Relaxed surfaces of BaTe2O6 (Cmcm)

Miller indices refer to the conventional cell with roughly a = 5.6 Å, b = 12.8 Å, c = 7.4 Å. A slab's termination, or an adsorbate's site, needn't be the most stable one. Unless it was free, the lattice is the bulk crystal's, which may come from another functional.

A (021) slab (12 Ba, 72 O and 24 Te atoms), relaxed in PBEsol with the first 44 atoms held:
108
Lattice="10.1587 0 0 -3.0714 10.7411 0 0 0 30.0961" pbc="T T F"
O 0.929 0.266 12.531
O -0.606 5.636 12.531
Ba 5.025 4.342 12.733
Ba 3.489 9.712 12.733
O 2.923 2.214 13.045
O 2.116 5.037 13.045
O 1.388 7.585 13.045
O 0.581 10.407 13.045
O 6.186 1.769 13.206
O 4.651 7.14 13.206
O 8.674 0.954 13.391
O 7.867 3.776 13.391
O 7.138 6.324 13.391
O 6.331 9.147 13.391
Te 1.239 3.259 13.826
Te -0.297 8.63 13.826
Te 8.602 5.365 14.211
Te 7.067 10.735 14.211
Te 7.343 2.1 14.597
Te 5.807 7.47 14.597
O 0.715 1.583 15.032
O -0.092 4.405 15.032
O -0.821 6.953 15.032
O -1.628 9.776 15.032
O 2.395 3.59 15.217
O 0.86 8.96 15.217
O 6.465 0.322 15.378
O 5.658 3.145 15.378
O 4.93 5.693 15.378
O 4.123 8.515 15.378
Ba 3.557 1.017 15.69
Ba 2.021 6.388 15.69
O 7.652 5.093 15.892
O 6.117 10.464 15.892
Te 5.916 4.597 16.628
Te 4.381 9.967 16.628
O 4.18 4.1 17.363
O 2.645 9.471 17.363
Ba -0.347 2.806 17.565
Ba -1.883 8.176 17.565
O 7.71 0.678 17.878
O 6.903 3.501 17.878
O 6.174 6.048 17.878
O 5.367 8.871 17.878
O 5.844 10.127 7.426
O 5.289 4.924 7.945
O 6.739 1.075 7.971
Ba 1.331 0.409 8.219
Ba -0.133 5.878 8.162
O 1.21 3.086 8.319
O 3.862 2.378 8.376
O 2.551 5.351 8.397
O 2.307 7.967 8.374
O -0.382 8.606 8.411
O 1.245 10.676 8.552
O 7.557 6.56 8.733
O 8.315 4.016 8.94
Te 4.866 10.499 8.923
Te 6.693 4.927 9.096
Te 3.631 6.811 9.085
Te 5.29 1.454 9.286
Te 2.549 3.593 9.48
Te 0.934 9.027 9.641
O 4.82 8.81 9.795
O 9.315 0.571 9.85
O 6.085 3.04 10.007
O 6.536 0.243 10.298
O 1.68 1.862 10.558
O 0.892 4.637 10.576
O 0.11 7.17 10.552
O -0.714 10.031 10.581
O 6.125 5.556 10.763
O 2.91 6.654 10.926
Ba 7.355 7.92 10.927
O 4.361 1.348 11.021
Ba 9.095 2.757 11.06
Te 2.675 0.778 11.787
Te 1.164 6.127 11.764
O 0.983 0.239 17.846
O 2.488 2.318 18.105
O 0.427 10.311 18.173
O 1.725 4.885 18.367
O 0.897 7.613 18.398
O -0.889 5.592 18.501
Te 4.483 7.104 18.76
Te 6.343 1.774 18.974
Te 3.222 3.839 19.064
Te 1.733 9.235 19.117
Te 2.054 0.626 19.306
O 4.785 2.682 19.659
Te 0.453 5.977 19.723
O 5.817 0.119 19.806
O 4.175 5.345 19.834
O 3.269 8.308 19.878
O 0.285 1.625 19.973
O 5.79 7.447 20.017
O -1.9 9.544 20.029
O 7.59 2.275 20.172
Ba 7.094 5.11 20.317
O 2.452 3.376 20.699
O 0.823 9.19 20.736
O -0.472 4.227 20.752
O -1.205 6.965 20.759
Ba 5.62 10.104 20.768
Te 0.356 2.703 21.59
Te -1.272 8.673 21.654
O 9.136 1.728 22.337
O 7.156 8.642 22.307

A (114) slab (12 Ba, 72 O and 24 Te atoms), relaxed in PBEsol with the first 40 atoms held:
108
Lattice="6.9732 0 0 1.9757 21.765 0 0 0 26.3001" pbc="T T F"
Te 4.858 2.391 11.265
O 6.25 6.561 11.374
O 2.961 8.283 11.451
Te 4.353 12.453 11.561
O 6.26 16.412 11.747
Ba 1.481 0.912 11.798
O 6.038 11.761 11.811
O 3.751 17.667 11.992
O 5.188 4.277 12.199
O 1.665 10.691 12.196
Te 6.973 5.015 12.281
Te 4.474 15.897 12.281
O 1.785 5.753 12.364
O 7.284 21.103 12.366
O 5.198 14.128 12.571
Ba 5.492 9.118 12.764
O 2.689 15.383 12.816
O 2.911 20.034 12.752
Te 4.596 19.341 13.002
O 4.012 1.747 13.112
O 0.724 3.468 13.188
Te 2.116 7.639 13.298
O 3.8 6.946 13.548
O 4.022 11.598 13.484
Ba 8.192 17.863 13.536
O 1.514 12.852 13.729
O 6.401 5.877 13.934
O 4.927 21.228 13.936
Te 4.736 0.2 14.019
Te 2.237 11.083 14.019
O 6.521 0.938 14.101
O 5.047 16.289 14.104
O 2.961 9.314 14.308
Ba 3.255 4.303 14.502
O 7.647 15.22 14.489
O 7.425 10.568 14.553
Te 2.359 14.527 14.739
O 3.751 18.697 14.849
O 7.435 20.419 14.926
Te 6.852 2.825 15.035
O 4.015 14.112 7.453
O 2.672 20.858 7.807
Te 6.334 0.272 8.159
O 1.652 4.556 8.264
O 0.576 2.018 8.532
O 4.524 16.746 8.614
O 6.782 20.53 8.644
O 6.125 5.525 8.701
O 5.771 8.126 8.83
Te 7.044 3.852 8.879
O 2.085 8.774 8.888
Ba 6.041 10.678 8.89
Te 4.736 14.9 8.893
O 6.613 15.256 9.206
O 5.251 3.196 9.29
Ba 3.119 18.785 9.449
Te 7.202 7.291 9.607
O 1.395 11.364 9.728
O 5.252 13.147 9.744
Ba 3.613 5.415 9.891
Te 6.794 17.209 9.901
O 6.478 0.002 10.125
O 1.573 16.737 10.09
O 3.877 0.71 10.442
Te 2.158 9.795 10.46
Te 6.724 20.764 10.529
O 3.986 10.539 10.561
O 3.78 15.154 10.581
O 0.591 3.967 10.722
O 7.318 8.957 10.817
O 7.577 19.05 10.846
O 4.973 20.052 10.917
O 3.184 3.131 11.047
Ba 7.803 13.619 11.143
Ba 5.882 13.361 15.157
O 1.552 2.084 15.253
O 1.738 6.929 15.383
O 6.108 7.93 15.454
O 6.367 18.023 15.483
O 4.145 1.249 15.578
O 2.931 11.826 15.719
O 2.725 16.442 15.739
Te 6.961 6.216 15.771
Te 4.554 17.185 15.84
O 0.859 4.506 15.858
O 5.232 5.213 16.175
O 5.139 10.244 16.21
Te 6.89 9.771 16.399
Ba 3.099 21.565 16.409
O 1.459 13.834 16.556
O 5.316 15.617 16.572
Te 6.483 19.69 16.693
Ba 3.593 8.195 16.851
O 6.458 2.019 17.011
O 7.072 11.724 17.094
Te 4.665 1.363 17.421
Te 1.976 12.08 17.407
Ba 7.644 16.302 17.41
O 4.627 18.206 17.412
O 7.914 18.854 17.47
O 7.56 21.455 17.599
O 6.903 6.45 17.656
O 2.188 10.235 17.686
O 4.16 3.198 17.768
O 3.084 0.659 18.036
Te 5.376 4.943 18.141
O 4.04 6.123 18.493
O 2.697 12.869 18.847

A (001) slab (8 Ba, 48 O and 16 Te atoms), relaxed in PBEsol with the first 30 atoms held:
72
Lattice="6.9732 0 0 2.4988 10.2365 0 0 0 30.5748" pbc="T T F"
O 5.188 0.666 12.25
O 4.012 3.356 12.25
O 2.951 5.784 12.25
O 8.748 8.474 12.25
O 0.572 0.25 13.769
O 3.173 1.387 13.769
Te 4.858 2.123 13.769
Ba 1.481 3.695 13.769
O 5.308 5.368 13.769
O 7.909 6.505 13.769
Te 2.62 7.242 13.769
Ba 6.217 8.814 13.769
O 5.188 0.666 15.287
O 4.012 3.356 15.287
O 2.951 5.784 15.287
O 8.748 8.474 15.287
Te 0 0 15.616
Te 4.736 5.118 15.616
O 0.724 1.762 15.944
O 6.521 4.452 15.944
O 5.46 6.881 15.944
O 4.284 9.571 15.944
Ba 3.255 1.423 17.463
Te 6.852 2.995 17.463
O 1.563 3.731 17.463
O 4.164 4.868 17.463
Ba 7.991 6.541 17.463
Te 4.614 8.113 17.463
O 6.299 8.85 17.463
O 8.9 9.986 17.463
O 4.946 2.733 7.942
Te 4.997 4.887 8.213
Te 6.974 0.347 8.266
O 4.979 6.842 8.283
O 4.213 9.619 8.506
O 1.011 1.902 8.632
O 5.214 1.539 8.71
O 6.827 4.871 8.735
Te 4.568 8.131 9.808
O 4.256 4.719 10.009
O 6.299 8.729 9.961
O 8.904 9.902 10.003
Te 7.036 3.167 10.096
Ba 3.222 1.413 10.335
O 1.743 3.833 10.382
Ba 7.911 6.594 10.533
O 5.419 6.839 11.527
O 0.678 1.777 11.604
O 4.26 9.575 11.56
O 6.549 4.455 11.713
Te 0.01 0.002 11.901
Te 4.738 5.112 11.907
O 6.564 4.592 18.824
O 4.241 9.682 18.866
O 5.388 6.892 19.147
O 0.572 1.818 19.194
O 4.353 3.068 19.248
Te 6.907 0.005 19.347
Te 4.729 5.074 19.337
O 8.76 8.376 19.598
O 5.087 0.613 19.733
O 2.988 5.575 19.702
Ba 1.353 4.129 20.88
Te 4.905 2.356 20.983
O 5.221 4.499 21.135
Ba 5.499 8.781 21.154
O 2.93 9.993 21.181
O 7.838 6.608 21.43
O 3.179 2.108 21.534
Te 8.883 8.128 21.595
O 3.504 7.58 22.288
O 7.661 9.153 22.489

A (114) slab (12 Ba, 72 O and 24 Te atoms), relaxed in PBEsol with the first 41 atoms held:
108
Lattice="6.9732 0 0 1.9757 21.765 0 0 0 26.1138" pbc="T T F"
O 4.927 20.197 11.079
Te 4.858 2.391 11.265
O 6.25 6.561 11.374
O 2.961 8.283 11.451
Te 4.353 12.453 11.561
O 6.26 16.412 11.747
Ba 1.481 0.912 11.798
O 6.038 11.761 11.811
O 3.751 17.667 11.992
O 5.188 4.277 12.199
O 1.665 10.691 12.196
Te 6.973 5.015 12.281
Te 4.474 15.897 12.281
O 1.785 5.753 12.364
O 7.284 21.103 12.366
O 5.198 14.128 12.571
Ba 5.492 9.118 12.764
O 2.689 15.383 12.816
O 2.911 20.034 12.752
Te 4.596 19.341 13.002
O 4.012 1.747 13.112
O 0.724 3.468 13.188
Te 2.116 7.639 13.298
O 3.8 6.946 13.548
O 4.022 11.598 13.484
Ba 8.192 17.863 13.536
O 1.514 12.852 13.729
O 6.401 5.877 13.934
O 4.927 21.228 13.936
Te 4.736 0.2 14.019
Te 2.237 11.083 14.019
O 6.521 0.938 14.101
O 5.047 16.289 14.104
O 2.961 9.314 14.308
Ba 3.255 4.303 14.502
O 7.647 15.22 14.489
O 7.425 10.568 14.553
Te 2.359 14.527 14.739
O 3.751 18.697 14.849
O 7.435 20.419 14.926
Te 6.852 2.825 15.035
O 4.22 14.914 7.443
O 2.684 20.867 7.843
Te 6.32 0.25 8.179
O 1.625 4.518 8.221
O 7.873 17.827 8.359
O 0.551 1.986 8.637
O 6.127 5.537 8.733
O 6.665 20.618 8.663
O 5.758 8.125 8.849
Te 7.03 3.84 8.887
O 2.113 8.805 8.88
Ba 6.107 10.662 8.929
Te 5.027 15.009 9.025
O 6.918 15.203 9.212
O 5.222 17.064 9.231
O 5.228 3.216 9.279
Ba 3.086 18.785 9.449
Te 7.185 7.272 9.614
O 5.281 13.185 9.621
O 1.428 11.386 9.746
Ba 3.591 5.413 9.891
Te 7.104 17.178 9.868
O 8.439 21.677 10.148
O 3.868 0.765 10.443
Te 2.168 9.801 10.46
O 3.819 15.218 10.498
Te 6.661 20.797 10.54
O 4.005 10.552 10.585
O 0.603 3.989 10.717
O 7.323 8.963 10.811
O 1.617 16.661 10.796
O 7.309 18.957 10.867
O 3.19 3.156 11.063
Ba 7.823 13.73 11.294
O 1.548 2.077 15.254
O 1.822 6.825 15.336
O 6.247 7.929 15.422
Ba 5.846 13.355 15.419
O 6.375 18.076 15.479
O 4.147 1.264 15.572
O 2.758 16.423 15.733
Te 7.012 6.221 15.759
Te 4.572 17.215 15.826
O 0.85 4.484 15.88
O 2.723 11.34 15.897
O 5.221 5.286 16.176
O 5.252 10.137 16.409
Ba 3.075 21.556 16.402
Te 7.072 9.944 16.461
Ba 3.89 7.936 16.561
O 5.401 15.73 16.611
O 1.454 13.955 16.654
Te 6.45 19.736 16.678
O 6.447 2.05 17.014
O 7.288 11.69 17.164
O 4.057 13.301 17.238
Te 4.647 1.396 17.416
Ba 7.669 16.445 17.385
O 4.623 18.278 17.388
Te 2.423 12.495 17.471
O 7.899 18.944 17.476
O 6.945 6.446 17.648
O 7.534 21.497 17.622
O 4.155 3.245 17.741
O 3.056 0.719 18.032
Te 5.419 4.934 18.131
O 4.11 6.131 18.541
